Relaxed point defects in Zr26Sn27Pd27 (F-43m)

Each is one defect in a periodic cell, named by the atoms that it adds and removes. Nearby atoms may have rearranged, and its site needn't be the most stable one. Unless it was free, the lattice is the bulk crystal's, which may come from another functional.

One Sn vacancy (Pd27Sn26Zr26), relaxed in r2SCAN:
79
Lattice="9.5341 0 -9.5341 -9.5341 -9.5341 0 0 9.5341 -9.5341" pbc="T T T"
Pd 4.762 4.774 -17.484
Pd 1.638 1.631 -17.437
Pd 7.902 7.906 -17.44
Sn -0.009 -0.016 -15.951
Zr 3.162 -0.002 -15.857
Zr 0.023 3.138 -15.93
Sn 3.214 3.185 -15.883
Sn 6.341 6.344 -15.878
Pd 1.591 -1.583 -14.291
Pd -1.596 1.59 -14.292
Pd 4.762 1.584 -14.295
Pd 1.6 4.767 -14.301
Pd 7.945 4.767 -14.301
Pd 4.762 7.95 -14.308
Zr -3.162 -3.176 -12.71
Sn 0.002 -3.18 -12.714
Zr 3.181 -3.174 -12.708
Sn -3.191 -0.019 -12.708
Zr -0.001 0.008 -12.718
Sn 3.18 0 -12.703
Zr -3.216 3.147 -12.681
Sn -0.012 3.192 -12.726
Zr 3.167 3.169 -12.703
Sn 6.341 3.19 -12.724
Sn 3.214 6.349 -12.719
Zr 0.023 6.396 -12.672
Pd 7.902 1.628 -11.162
Pd 1.638 7.903 -11.165
Pd 1.591 -4.757 -11.117
Pd -1.583 -1.587 -11.121
Pd 4.765 -1.588 -11.122
Pd -4.8 1.554 -11.088
Pd 1.586 1.594 -11.128
Pd -1.596 4.758 -11.124
Pd 4.762 4.76 -11.119
Sn -0.009 -6.417 -9.55
Sn -3.191 -3.174 -9.553
Zr -3.166 -6.372 -9.52
Zr 3.162 -6.323 -9.537
Zr -0.001 -3.184 -9.526
Sn 3.18 -3.169 -9.534
Zr -3.143 0 -9.534
Sn 0.012 0 -9.534
Zr 3.189 0 -9.534
Sn 6.419 0 -9.534
Sn -3.191 3.174 -9.516
Zr -0.001 3.184 -9.542
Sn 3.18 3.169 -9.534
Zr 3.162 6.323 -9.532
Sn -0.009 6.417 -9.518
Pd -4.8 -1.554 -7.98
Pd 1.591 4.757 -7.951
Pd -1.596 -4.758 -7.944
Pd 1.586 -1.594 -7.941
Pd -1.583 1.587 -7.947
Pd 4.765 1.588 -7.946
Zr -3.166 -9.52 -6.372
Sn -6.378 -3.172 -6.362
Zr 3.167 -3.169 -6.365
Zr -3.216 -3.147 -6.387
Sn -3.191 0.019 -6.36
Zr -0.001 -0.008 -6.35
Sn 3.18 0 -6.365
Zr -3.162 3.176 -6.358
Sn 0.002 3.18 -6.355
Zr 3.181 3.174 -6.36
Zr 0.001 6.367 -6.367
Sn -3.174 -6.343 -6.343
Sn -0.012 -3.192 -6.342
Pd -4.777 -4.767 -4.767
Pd -1.596 -1.59 -4.776
Pd 1.591 1.583 -4.778
Sn -6.378 -6.362 -3.172
Sn -3.174 -3.191 -3.191
Zr -3.166 -0.014 -3.162
Zr 3.162 0.002 -3.211
Zr 0.001 3.167 -3.167
Sn -0.009 0.016 -3.117
Zr -3.166 -3.162 -0.014
